Relaxed point defects in Ga27As25N2 (P1)

Each is one defect in a periodic cell, named by the atoms that it adds and removes. Nearby atoms may have rearranged, and its site needn't be the most stable one. Unless it was free, the lattice is the bulk crystal's, which may come from another functional.

One interstitial Ga atom (As50Ga55N4, charge +3), relaxed in r2SCAN:
109
Lattice="-3.4308 -11.3459 -0.0003 -13.6533 0.0002 0.0024 1.1922 5.8297 -15.1115" pbc="T T T"
Ga -15.874 -5.493 -15.096
Ga -13.574 1.956 -15.006
As -5.666 3.73 -13.895
As -12.445 3.753 -13.853
As -14.73 -3.808 -13.792
As -7.923 -3.805 -13.801
As -13.611 -0.121 -13.797
As -6.793 -0.084 -13.837
Ga -12.461 -4.507 -13.278
Ga -5.666 -4.49 -13.267
Ga -11.322 -0.758 -13.266
Ga -4.532 -0.758 -13.288
Ga -10.182 3.024 -13.337
Ga -3.465 3.053 -13.21
As -12.484 -6.609 -12.055
As -5.646 -6.599 -12.05
As -4.516 -2.794 -11.954
As -10.178 0.986 -12.033
As -3.353 0.96 -12.029
As -11.34 -2.801 -11.949
Ga -2.212 -3.481 -11.654
Ga -7.884 0.275 -11.678
Ga -6.755 4.051 -11.712
Ga 0.083 4.051 -11.699
Ga -9.035 -3.481 -11.647
Ga -1.054 0.278 -11.65
As -9.052 -5.578 -10.427
As -2.224 -5.573 -10.42
As -7.88 -1.771 -10.365
As -1.051 -1.779 -10.364
As -6.738 2.001 -10.411
As 0.096 2.004 -10.392
Ga -13.615 -6.278 -9.925
Ga -6.797 -6.274 -9.921
Ga -11.275 1.324 -9.882
Ga -4.463 1.324 -9.88
Ga -12.45 -2.453 -9.774
Ga -5.631 -2.454 -9.781
As -12.471 -4.613 -8.603
As -5.657 -4.61 -8.594
As -11.265 -0.688 -8.533
As -4.447 -0.691 -8.531
As -10.203 3.058 -8.544
As -3.378 3.059 -8.545
Ga -10.158 -5.266 -8.289
Ga -3.351 -5.273 -8.295
Ga -7.884 2.355 -8.299
Ga -1.065 2.367 -8.285
Ga -8.939 -1.452 -8.211
Ga -2.127 -1.441 -8.229
As -9.029 -3.57 -6.98
As -2.149 -3.588 -7.028
As -10.216 -7.291 -6.944
As -3.364 -7.288 -6.917
As -7.936 0.362 -6.935
As -1.096 0.35 -6.933
Ga -13.632 -4.579 -6.451
Ga -6.857 -4.55 -6.458
Ga -12.337 -0.06 -6.409
Ga -5.548 -0.048 -6.425
Ga -14.672 -8.013 -6.307
Ga -7.912 -7.974 -6.337
As -12.529 -2.457 -5.489
As -5.756 -2.431 -5.461
N -13.675 -6.364 -5.403
N -6.915 -6.339 -5.401
N -11.358 1.435 -5.369
N -4.566 1.461 -5.391
Ga -11.743 -6.863 -5.052
Ga -5.032 -6.929 -5.128
Ga -3.507 -3.13 -5.105
Ga -2.665 0.917 -5.116
Ga -9.457 0.788 -5.02
Ga -10.284 -3.127 -4.944
As -11.463 -8.959 -3.83
As -4.639 -8.956 -3.803
As -10.302 -5.272 -3.828
As -3.43 -5.33 -3.839
As -9.177 -1.328 -3.769
As -2.294 -1.301 -3.78
Ga -15.829 -9.672 -3.672
Ga -9.033 -9.657 -3.674
Ga -14.622 -6.06 -3.684
Ga -7.89 -5.985 -3.667
Ga -6.866 -2.06 -3.37
Ga -13.548 -1.998 -3.395
Ga -2.39 -3.475 -2.55
As -14.783 -7.985 -2.222
As -7.98 -7.965 -2.24
As -13.691 -4.202 -2.202
As -6.916 -4.211 -2.227
As -5.737 -0.289 -2.182
As -12.502 -0.261 -2.13
Ga -12.504 -8.671 -1.66
Ga -5.725 -8.648 -1.643
Ga -11.223 -4.929 -1.622
Ga -4.683 -4.94 -1.618
Ga -10.248 -1.038 -1.631
Ga -3.493 -0.937 -1.594
As -10.272 -3.117 -0.369
As -12.553 -10.684 -0.314
As -5.719 -10.66 -0.289
As -4.59 -6.958 -0.317
As -11.437 -6.942 -0.323
As -3.483 -3.126 -0.333
Ga -9.109 -7.617 -0.055
Ga -10.243 -11.325 0
Ga -15.926 -7.625 -0.05
Ga -7.976 -3.878 -0.034

One interstitial Ga atom (As50Ga55N4, charge +1), loosely relaxed in r2SCAN:
109
Lattice="-3.4308 -11.3459 -0.0003 -13.6533 0.0002 0.0024 1.1922 5.8297 -15.1115" pbc="T T T"
Ga -12.457 5.823 -15.097
As -12.461 3.709 -13.878
As -5.634 3.711 -13.888
As -14.762 -3.807 -13.803
As -7.895 -3.822 -13.831
As -13.606 -0.081 -13.827
As -6.777 -0.077 -13.84
Ga -12.501 -4.544 -13.362
Ga -11.312 -0.722 -13.37
Ga -3.362 3.026 -13.372
Ga -5.63 -4.516 -13.308
Ga -4.505 -0.751 -13.316
Ga -10.193 3.028 -13.345
As -11.287 -2.824 -12.154
As -12.488 -6.596 -12.059
As -5.661 -6.613 -12.065
As -4.524 -2.792 -11.971
As -10.183 0.974 -12.036
As -3.355 0.984 -12.048
Ga -9.014 -3.508 -11.694
Ga -2.221 -3.491 -11.655
Ga -7.884 0.277 -11.694
Ga -1.058 0.286 -11.684
Ga 0.072 4.047 -11.737
Ga -6.753 4.068 -11.747
As -9.049 -5.581 -10.423
As -2.231 -5.585 -10.428
As -7.927 -1.778 -10.386
As -1.057 -1.776 -10.36
As -6.77 2.032 -10.43
As 0.088 2.005 -10.41
Ga -12.34 -2.483 -10.029
Ga -13.628 -6.278 -9.919
Ga -6.775 -6.289 -9.916
Ga -11.289 1.336 -9.882
Ga -4.492 1.382 -9.928
Ga -5.686 -2.48 -9.818
As -12.48 -4.565 -8.596
As -5.64 -4.611 -8.584
As -4.641 -0.624 -8.586
As -11.285 -0.723 -8.539
As -3.366 3.041 -8.525
As -10.207 3.062 -8.515
Ga -10.162 -5.274 -8.278
Ga -3.323 -5.295 -8.285
Ga -2.384 -1.367 -8.29
Ga -7.882 2.366 -8.291
Ga -1.034 2.353 -8.288
Ga -8.941 -1.457 -8.203
Ga -13.552 -2.195 -7.607
As -9 -3.586 -6.995
As -2.206 -3.538 -6.983
As -10.209 -7.296 -6.915
As -3.366 -7.305 -6.907
As -1.121 0.32 -6.936
As -7.962 0.372 -6.919
Ga -6.818 -4.553 -6.424
Ga -5.573 -0.049 -6.372
Ga -14.685 -8.005 -6.252
Ga -7.869 -7.988 -6.286
Ga -13.644 -4.688 -6.271
Ga -12.263 0.001 -6.264
N -6.871 -6.341 -5.373
As -5.716 -2.437 -5.444
N -4.547 1.44 -5.359
N -13.708 -6.454 -5.296
As -12.496 -2.442 -5.323
N -11.32 1.513 -5.293
Ga -11.742 -6.884 -4.998
Ga -4.934 -6.842 -5.03
Ga -9.437 0.813 -4.976
Ga -2.647 0.793 -5.004
Ga -10.215 -3.163 -4.948
Ga -3.471 -3.131 -4.919
As -11.429 -8.971 -3.787
As -4.629 -8.958 -3.827
As -10.271 -5.284 -3.811
As -3.456 -5.278 -3.81
As -9.164 -1.335 -3.772
As -2.367 -1.324 -3.757
Ga -15.846 -9.652 -3.605
Ga -9.004 -9.682 -3.631
Ga -14.715 -6.008 -3.596
Ga -7.856 -5.979 -3.645
Ga -6.847 -2.062 -3.359
Ga -13.738 -2.047 -3.288
As -14.785 -7.978 -2.18
As -7.947 -7.972 -2.232
As -13.703 -4.226 -2.196
As -6.871 -4.212 -2.211
As -5.704 -0.31 -2.153
As -12.53 -0.301 -2.139
Ga -5.682 -8.66 -1.653
Ga -11.383 -4.852 -1.69
Ga -4.568 -4.863 -1.678
Ga -12.507 -8.659 -1.633
Ga -10.277 -1.083 -1.648
Ga -3.461 -1.058 -1.62
As -12.558 -10.72 -0.362
As -11.392 -6.901 -0.386
As -4.591 -6.915 -0.358
As -10.272 -3.147 -0.373
As -3.441 -3.145 -0.387
As -5.725 -10.699 -0.338
Ga -9.093 -7.611 -0.062
Ga -15.944 -7.606 -0.036
Ga -14.805 -3.868 -0.032
Ga -7.974 -3.864 -0.049
Ga -6.818 -0.011 -0.002

One interstitial Ga atom (As50Ga55N4, charge +2, atomic moments summing to 0.7 μB), loosely relaxed in r2SCAN:
109
Lattice="-3.4308 -11.3459 -0.0003 -13.6533 0.0002 0.0024 1.1922 5.8297 -15.1115" pbc="T T T"
Ga -12.46 5.817 -15.102
As -12.456 3.706 -13.879
As -5.632 3.706 -13.891
As -14.757 -3.812 -13.81
As -7.901 -3.822 -13.833
As -13.604 -0.084 -13.83
As -6.778 -0.08 -13.841
Ga -11.314 -0.727 -13.356
Ga -3.361 3.025 -13.375
Ga -12.5 -4.553 -13.343
Ga -5.636 -4.521 -13.31
Ga -4.506 -0.756 -13.322
Ga -10.189 3.021 -13.346
As -12.479 -6.609 -12.053
As -5.663 -6.614 -12.067
As -11.287 -2.828 -12.117
As -3.361 0.983 -12.055
As -4.534 -2.795 -11.975
As -10.181 0.971 -12.034
Ga -8.998 -3.51 -11.687
Ga -2.236 -3.503 -11.678
Ga -7.878 0.276 -11.695
Ga -1.063 0.298 -11.696
Ga 0.071 4.049 -11.744
Ga -6.739 4.059 -11.745
As -9.043 -5.584 -10.423
As -2.232 -5.584 -10.435
As -7.913 -1.774 -10.381
As -1.078 -1.775 -10.389
As -6.76 2.021 -10.425
As 0.085 2.01 -10.416
Ga -12.382 -2.475 -10.005
Ga -13.633 -6.284 -9.926
Ga -6.769 -6.293 -9.917
Ga -11.294 1.347 -9.89
Ga -4.474 1.372 -9.926
Ga -5.667 -2.486 -9.81
As -12.485 -4.585 -8.575
As -5.639 -4.614 -8.58
As -4.612 -0.634 -8.568
As -11.287 -0.702 -8.526
As -3.366 3.041 -8.523
As -10.2 3.06 -8.516
Ga -10.145 -5.274 -8.279
Ga -3.325 -5.305 -8.295
Ga -2.343 -1.386 -8.296
Ga -7.874 2.366 -8.293
Ga -1.031 2.367 -8.297
Ga -8.934 -1.458 -8.205
Ga -13.548 -2.169 -7.59
As -8.995 -3.581 -6.997
As -2.196 -3.567 -6.968
As -10.21 -7.294 -6.917
As -3.367 -7.301 -6.899
As -1.1 0.34 -6.926
As -7.96 0.374 -6.922
Ga -6.814 -4.555 -6.421
Ga -5.571 -0.05 -6.364
Ga -14.683 -7.999 -6.261
Ga -7.87 -7.984 -6.287
Ga -13.656 -4.701 -6.298
Ga -12.261 0.038 -6.28
N -6.874 -6.338 -5.37
As -5.723 -2.436 -5.443
N -4.552 1.444 -5.357
N -13.705 -6.443 -5.302
As -12.503 -2.433 -5.343
N -11.318 1.519 -5.295
Ga -11.739 -6.884 -4.998
Ga -4.941 -6.838 -5.027
Ga -10.211 -3.169 -4.955
Ga -9.436 0.81 -4.976
Ga -2.659 0.798 -4.998
Ga -3.482 -3.123 -4.911
As -11.433 -8.971 -3.786
As -4.629 -8.953 -3.832
As -10.276 -5.283 -3.807
As -3.455 -5.273 -3.812
As -9.175 -1.337 -3.769
As -2.378 -1.313 -3.758
Ga -9.009 -9.678 -3.63
Ga -15.847 -9.649 -3.605
Ga -14.715 -6.003 -3.599
Ga -7.859 -5.976 -3.643
Ga -6.852 -2.065 -3.356
Ga -13.754 -2.04 -3.298
As -14.786 -7.973 -2.184
As -7.951 -7.97 -2.234
As -13.702 -4.216 -2.204
As -6.872 -4.212 -2.212
As -5.713 -0.307 -2.154
As -12.532 -0.3 -2.146
Ga -5.689 -8.662 -1.656
Ga -11.386 -4.855 -1.684
Ga -4.571 -4.862 -1.677
Ga -12.511 -8.66 -1.631
Ga -10.28 -1.083 -1.638
Ga -3.471 -1.058 -1.615
As -12.562 -10.715 -0.351
As -11.396 -6.907 -0.377
As -4.591 -6.918 -0.365
As -10.27 -3.15 -0.372
As -3.437 -3.147 -0.388
As -5.729 -10.697 -0.338
Ga -9.093 -7.613 -0.063
Ga -15.944 -7.609 -0.04
Ga -14.8 -3.87 -0.035
Ga -7.971 -3.87 -0.048
Ga -6.821 -0.014 -0.001

N in place of one Ga atom (As50Ga53N5, charge +2), loosely relaxed in r2SCAN:
108
Lattice="-3.4308 -11.3459 -0.0003 -13.6533 0.0002 0.0024 1.1922 5.8297 -15.1115" pbc="T T T"
Ga -6.745 1.955 -15.108
Ga -5.635 5.819 -15.09
As -12.459 3.72 -13.905
As -14.745 -3.82 -13.838
As -7.899 -3.823 -13.797
As -13.598 -0.081 -13.846
As -6.729 -0.119 -13.809
As -5.658 3.733 -13.812
Ga -5.624 -4.525 -13.284
Ga -4.444 -0.805 -13.279
Ga -11.323 -0.745 -13.328
Ga -10.223 3.047 -13.284
Ga -3.347 3.035 -13.325
Ga -12.511 -4.491 -13.217
As -10.145 0.963 -12.058
As -5.584 -6.609 -12.021
As -11.31 -2.781 -11.975
As -3.345 0.975 -12.029
As -4.449 -2.873 -11.918
As -12.608 -6.564 -11.793
Ga -9.007 -3.483 -11.654
Ga -7.851 0.253 -11.681
Ga -1.049 0.285 -11.707
Ga 0.182 4.028 -11.714
Ga -2.097 -3.517 -11.648
Ga -6.763 4.06 -11.625
As -15.563 -5.669 -10.351
As -9.017 -5.57 -10.399
As -7.845 -1.789 -10.352
As -1.06 -1.749 -10.359
As -6.711 1.978 -10.397
As 0.091 1.994 -10.406
Ga -11.269 1.366 -9.955
N -13.613 -6.283 -9.923
Ga -6.749 -6.291 -9.907
Ga -4.424 1.317 -9.87
Ga -12.471 -2.463 -9.846
Ga -5.582 -2.474 -9.765
As -12.646 -4.818 -8.742
As -10.181 3.284 -8.719
As -5.585 -4.636 -8.592
As -11.26 -0.667 -8.552
As -4.438 -0.69 -8.509
As -3.366 3.052 -8.515
Ga -10.224 -5.335 -8.309
Ga -3.243 -5.306 -8.257
Ga -7.866 2.443 -8.327
Ga -1.045 2.355 -8.282
Ga -8.948 -1.447 -8.218
Ga -2.112 -1.449 -8.186
As -9.082 -3.589 -7.019
As -2.216 -3.566 -6.951
As -8.002 0.415 -6.952
As -10.213 -7.291 -6.871
As -3.388 -7.303 -6.902
As -1.101 0.362 -6.914
Ga -6.86 -4.573 -6.452
Ga -13.723 -4.621 -6.447
Ga -12.352 -0.051 -6.429
Ga -5.566 -0.02 -6.409
Ga -7.866 -7.987 -6.275
Ga -14.714 -7.932 -6.284
As -12.538 -2.496 -5.53
As -5.8 -2.429 -5.456
N -13.71 -6.352 -5.354
N -6.894 -6.336 -5.365
N -11.361 1.464 -5.407
N -4.562 1.45 -5.353
Ga -11.77 -6.84 -4.967
Ga -4.959 -6.829 -5.01
Ga -9.485 0.81 -5.002
Ga -2.662 0.799 -5.006
Ga -10.301 -3.156 -4.94
Ga -3.54 -3.128 -4.942
As -11.476 -8.973 -3.786
As -4.65 -8.953 -3.829
As -10.287 -5.262 -3.765
As -3.479 -5.266 -3.805
As -9.206 -1.331 -3.774
As -2.394 -1.334 -3.785
Ga -15.863 -9.668 -3.681
Ga -9.033 -9.673 -3.631
Ga -14.713 -5.968 -3.625
Ga -7.879 -5.966 -3.631
Ga -13.725 -2.092 -3.434
Ga -6.895 -2.056 -3.349
As -14.801 -7.982 -2.236
As -7.963 -7.966 -2.225
As -13.697 -4.205 -2.209
As -6.883 -4.204 -2.19
As -12.552 -0.333 -2.22
As -5.729 -0.31 -2.145
Ga -5.695 -8.658 -1.652
Ga -4.581 -4.863 -1.667
Ga -12.54 -8.667 -1.61
Ga -11.39 -4.836 -1.619
Ga -10.303 -1.058 -1.625
Ga -3.471 -1.057 -1.633
As -4.588 -6.925 -0.352
As -3.468 -3.135 -0.374
As -12.584 -10.728 -0.271
As -5.744 -10.696 -0.334
As -11.403 -6.924 -0.349
As -10.237 -3.111 -0.308
Ga -15.935 -7.604 -0.07
Ga -14.819 -3.862 -0.05
Ga -9.092 -7.617 -0.047
Ga -0.004 -0.005 -0.047

N in place of one Ga atom (As50Ga53N5, charge -2), loosely relaxed in r2SCAN:
108
Lattice="-3.4308 -11.3459 -0.0003 -13.6533 0.0002 0.0024 1.1922 5.8297 -15.1115" pbc="T T T"
Ga -13.593 1.965 -15.094
Ga -12.47 5.784 -15.061
As -5.656 3.697 -13.882
As -14.763 -3.818 -13.812
As -7.939 -3.842 -13.811
As -13.608 -0.108 -13.843
As -6.777 -0.115 -13.842
As -12.479 3.7 -13.806
Ga -3.379 3.02 -13.367
Ga -12.499 -4.533 -13.318
Ga -5.665 -4.533 -13.292
Ga -11.327 -0.769 -13.327
Ga -4.489 -0.776 -13.33
Ga -10.2 2.999 -13.342
As -12.528 -6.604 -12.064
As -3.364 0.972 -12.057
As -5.685 -6.625 -12.044
As -11.365 -2.811 -12.008
As -4.534 -2.808 -11.978
As -10.202 0.955 -12.04
Ga -9.07 -3.515 -11.659
Ga -2.224 -3.491 -11.655
Ga -7.906 0.262 -11.701
Ga -1.052 0.287 -11.686
Ga -6.803 4.044 -11.741
Ga 0.061 4.042 -11.662
As -9.119 -5.601 -10.403
As -2.241 -5.567 -10.402
As -7.93 -1.786 -10.379
As -1.084 -1.759 -10.381
As -6.786 2 -10.433
As 0.111 1.982 -10.385
Ga -13.644 -6.375 -9.884
Ga -6.844 -6.291 -9.912
Ga -4.507 1.359 -9.925
Ga -12.458 -2.454 -9.834
Ga -5.675 -2.463 -9.808
Ga -11.21 1.411 -9.84
As -12.552 -4.578 -8.634
As -5.702 -4.604 -8.617
As -11.303 -0.688 -8.568
As -4.537 -0.649 -8.589
As -3.319 3.014 -8.576
As -10.308 3.107 -8.365
Ga -3.418 -5.359 -8.266
Ga -2.22 -1.331 -8.273
Ga -8.015 2.361 -8.338
Ga -10.255 -5.301 -8.233
Ga -8.996 -1.463 -8.211
Ga -0.969 2.456 -8.241
As -2.433 -3.438 -7.102
As -10.079 -7.413 -7.005
As -9.056 -3.607 -6.992
As -1.099 0.38 -6.964
As -3.219 -7.298 -6.863
As -7.972 0.351 -6.947
Ga -13.85 -4.059 -6.625
Ga -6.866 -4.578 -6.45
Ga -12.369 -0.171 -6.383
Ga -5.576 -0.075 -6.417
Ga -7.802 -8.035 -6.348
N -12.851 -6.258 -5.782
N -6.881 -6.361 -5.39
As -5.774 -2.454 -5.443
As -12.57 -2.42 -5.401
N -4.531 1.395 -5.377
N -13.842 -5.622 -5.327
Ga -4.909 -6.86 -5.166
N -11.415 0.999 -5.221
Ga -11.338 -7.158 -4.965
Ga -10.328 -3.233 -4.954
Ga -9.552 0.633 -5.029
Ga -2.616 0.777 -5.043
Ga -3.517 -3.106 -4.949
As -4.62 -8.959 -3.862
As -11.427 -9.21 -3.775
As -10.216 -5.347 -3.771
As -3.533 -5.247 -3.823
As -2.372 -1.333 -3.76
Ga -15.843 -9.76 -3.72
As -9.188 -1.457 -3.743
Ga -8.981 -9.777 -3.644
Ga -7.818 -6.018 -3.645
Ga -14.831 -5.854 -3.53
Ga -6.884 -2.134 -3.34
Ga -13.713 -2.043 -3.317
As -14.786 -7.992 -2.318
As -7.952 -8.029 -2.243
As -6.861 -4.267 -2.176
As -13.701 -4.179 -2.136
As -5.696 -0.386 -2.141
As -12.572 -0.306 -2.092
Ga -12.526 -8.682 -1.675
Ga -5.667 -8.692 -1.688
Ga -11.396 -4.904 -1.676
Ga -4.565 -4.884 -1.665
Ga -10.32 -1.097 -1.642
Ga -3.443 -1.093 -1.61
As -12.589 -10.719 -0.351
As -11.415 -6.956 -0.371
As -4.569 -6.953 -0.374
As -10.29 -3.173 -0.373
As -3.43 -3.174 -0.366
As -5.738 -10.708 -0.318
Ga -15.904 -7.644 -0.108
Ga -9.102 -7.645 -0.073
Ga -7.994 -3.894 -0.036
Ga -6.844 -0.026 -0.014

N in place of one Ga atom (As50Ga53N5, charge -4), loosely relaxed in r2SCAN:
108
Lattice="-3.4308 -11.3459 -0.0003 -13.6533 0.0002 0.0024 1.1922 5.8297 -15.1115" pbc="T T T"
Ga -15.868 -5.498 -15.101
As -12.459 3.724 -13.874
As -5.657 3.735 -13.877
As -14.734 -3.811 -13.79
As -7.923 -3.814 -13.833
As -13.599 -0.07 -13.813
As -6.807 -0.066 -13.832
Ga -3.379 3.039 -13.388
Ga -5.651 -4.509 -13.334
Ga -12.404 -4.409 -13.272
Ga -11.328 -0.86 -13.285
Ga -4.529 -0.747 -13.334
Ga -10.183 3.033 -13.333
As -12.51 -6.552 -12.066
As -5.653 -6.606 -12.091
As -10.236 0.962 -12.051
As -3.395 1.001 -12.079
As -4.539 -2.796 -12.014
As -11.454 -2.754 -11.791
Ga -9.15 -3.445 -11.735
Ga -1.137 0.178 -11.664
Ga -7.937 0.276 -11.668
Ga 0.09 4.049 -11.705
Ga -6.783 4.079 -11.707
Ga -2.205 -3.362 -11.644
As -2.233 -5.524 -10.461
As -9.05 -5.539 -10.446
As -14.439 -1.853 -10.434
As -7.901 -1.799 -10.385
As -6.765 2.009 -10.411
As 0.03 1.972 -10.443
Ga -6.793 -6.268 -9.947
Ga -13.585 -6.104 -9.869
Ga -4.477 1.303 -9.9
Ga -5.625 -2.432 -9.814
Ga -11.37 1.174 -9.838
As -5.65 -4.595 -8.613
As -4.387 -0.721 -8.561
As -10.251 3.076 -8.571
As -3.393 3.063 -8.569
As -12.39 -4.279 -8.506
As -11.372 -1.024 -8.465
Ga -1.95 -1.495 -8.356
Ga -3.323 -5.253 -8.3
Ga -10.159 -5.209 -8.292
Ga -1.068 2.345 -8.303
Ga -7.934 2.381 -8.293
N -12.482 -2.467 -8.167
Ga -8.967 -1.492 -8.219
As -10.232 -7.255 -6.959
As -3.37 -7.293 -6.954
As -8.968 -3.584 -6.954
As -2.141 -3.569 -7.019
As -7.955 0.348 -6.966
As -1.055 0.33 -6.961
Ga -13.606 -4.598 -6.376
Ga -6.783 -4.547 -6.41
Ga -12.269 -0.052 -6.355
Ga -5.507 -0.066 -6.427
Ga -14.663 -7.995 -6.276
Ga -7.863 -7.983 -6.279
As -12.568 -2.433 -5.46
As -5.71 -2.44 -5.489
N -6.85 -6.336 -5.381
N -4.507 1.445 -5.388
N -13.712 -6.392 -5.335
N -11.333 1.492 -5.325
Ga -11.759 -6.841 -5.059
Ga -4.909 -6.833 -5.065
Ga -2.605 0.78 -5.077
Ga -10.323 -3.125 -4.968
Ga -3.441 -3.117 -5.009
Ga -9.447 0.8 -5.037
As -4.616 -8.953 -3.856
As -11.443 -8.953 -3.85
As -10.284 -5.268 -3.833
As -3.444 -5.25 -3.838
As -9.175 -1.331 -3.79
As -2.32 -1.332 -3.792
Ga -8.998 -9.675 -3.699
Ga -7.863 -5.969 -3.678
Ga -15.832 -9.646 -3.638
Ga -14.697 -5.983 -3.634
Ga -13.651 -2.06 -3.368
Ga -6.85 -2.056 -3.407
As -14.79 -7.954 -2.195
As -7.965 -7.963 -2.243
As -13.697 -4.205 -2.203
As -6.879 -4.197 -2.218
As -12.533 -0.289 -2.151
As -5.708 -0.302 -2.18
Ga -12.499 -8.643 -1.679
Ga -5.681 -8.644 -1.689
Ga -11.387 -4.864 -1.692
Ga -4.564 -4.858 -1.709
Ga -3.446 -1.054 -1.678
Ga -10.272 -1.038 -1.653
As -5.725 -10.69 -0.368
As -11.418 -6.906 -0.366
As -4.587 -6.907 -0.377
As -10.281 -3.123 -0.396
As -3.437 -3.134 -0.408
As -12.566 -10.676 -0.35
Ga -9.111 -7.61 -0.071
Ga -15.923 -7.606 -0.021
Ga -14.789 -3.875 -0.031
Ga -7.983 -3.852 -0.046
Ga -6.829 0.007 -0.029

N in place of one Ga atom (As50Ga53N5, charge -6), loosely relaxed in r2SCAN:
108
Lattice="-3.4308 -11.3459 -0.0003 -13.6533 0.0002 0.0024 1.1922 5.8297 -15.1115" pbc="T T T"
Ga -13.547 2.005 -15.086
Ga -12.446 5.778 -15.046
As -6.778 -0.078 -13.864
As -5.639 3.718 -13.901
As -14.738 -3.805 -13.807
As -7.933 -3.804 -13.834
As -13.593 -0.081 -13.824
As -12.449 3.717 -13.758
Ga -10.131 3.01 -13.379
Ga -3.373 3.024 -13.377
Ga -12.457 -4.528 -13.316
Ga -5.659 -4.503 -13.313
Ga -4.494 -0.757 -13.334
Ga -11.298 -0.746 -13.327
As -12.511 -6.593 -12.059
As -5.686 -6.602 -12.068
As -11.365 -2.791 -11.984
As -4.51 -2.795 -11.979
As -10.215 0.986 -12.038
As -3.355 0.977 -12.049
Ga -6.789 4.059 -11.758
Ga -9.06 -3.48 -11.677
Ga -7.925 0.293 -11.729
Ga -1.036 0.281 -11.654
Ga -2.191 -3.511 -11.63
Ga 0.045 4.063 -11.63
As -9.095 -5.57 -10.431
As -2.207 -5.587 -10.374
As -1.04 -1.783 -10.353
As -7.934 -1.75 -10.385
As -6.798 2.014 -10.439
As 0.098 1.997 -10.37
Ga -6.831 -6.269 -9.922
Ga -4.523 1.343 -9.915
Ga -13.708 -6.777 -9.827
Ga -5.682 -2.447 -9.809
Ga -11.099 1.798 -9.788
Ga -12.402 -2.478 -9.732
As -12.58 -4.712 -8.676
As -5.684 -4.586 -8.609
As -4.485 -0.684 -8.568
As -11.296 -0.557 -8.617
As -3.409 3.045 -8.562
Ga -10.25 -5.268 -8.265
Ga -8.076 2.413 -8.343
Ga -1.059 2.437 -8.26
Ga -3.386 -5.339 -8.243
Ga -9.018 -1.406 -8.199
Ga -2.167 -1.439 -8.215
As -13.833 -8.222 -7.694
As -10.225 -7.308 -6.961
As -9.076 -3.555 -6.997
As -2.217 -3.571 -7.014
As -7.938 0.378 -6.963
As -1.128 0.365 -6.961
As -3.306 -7.324 -6.881
Ga -6.887 -4.521 -6.45
Ga -13.59 -4.394 -6.426
Ga -12.384 -0.234 -6.387
Ga -5.588 -0.056 -6.416
Ga -7.928 -7.96 -6.316
N -13.307 -8.38 -5.977
N -6.91 -6.309 -5.389
As -12.521 -2.452 -5.442
As -5.732 -2.444 -5.438
N -4.56 1.435 -5.377
Ga -12.099 -7.056 -5.252
Ga -4.954 -6.83 -5.155
Ga -9.645 1.195 -5.243
N -11.522 0.795 -5.084
N -13.401 -5.659 -5.048
Ga -3.471 -3.144 -4.965
Ga -2.655 0.794 -5.048
Ga -10.254 -3.142 -4.867
As -4.653 -8.945 -3.858
As -10.289 -5.36 -3.914
As -9.138 -1.239 -3.862
As -11.386 -8.976 -3.783
As -3.457 -5.284 -3.833
As -2.348 -1.335 -3.773
Ga -15.887 -9.775 -3.674
Ga -14.661 -5.881 -3.686
Ga -7.91 -5.922 -3.665
Ga -9.026 -9.675 -3.649
Ga -13.663 -2.074 -3.352
Ga -6.922 -2.079 -3.361
As -14.771 -7.975 -2.328
As -7.937 -7.959 -2.243
As -6.815 -4.227 -2.198
As -5.682 -0.337 -2.17
As -13.705 -4.187 -2.12
As -12.56 -0.326 -2.069
Ga -11.35 -4.866 -1.792
Ga -12.487 -8.659 -1.693
Ga -5.675 -8.65 -1.682
Ga -4.519 -4.871 -1.693
Ga -10.251 -1.069 -1.738
Ga -3.436 -1.074 -1.631
As -12.577 -10.695 -0.364
As -11.426 -6.896 -0.392
As -4.543 -6.933 -0.364
As -3.402 -3.155 -0.366
As -10.275 -3.139 -0.436
As -5.716 -10.692 -0.328
Ga -15.864 -7.622 -0.12
Ga -9.121 -7.601 -0.102
Ga -7.981 -3.858 -0.082
Ga -6.832 0 -0.043
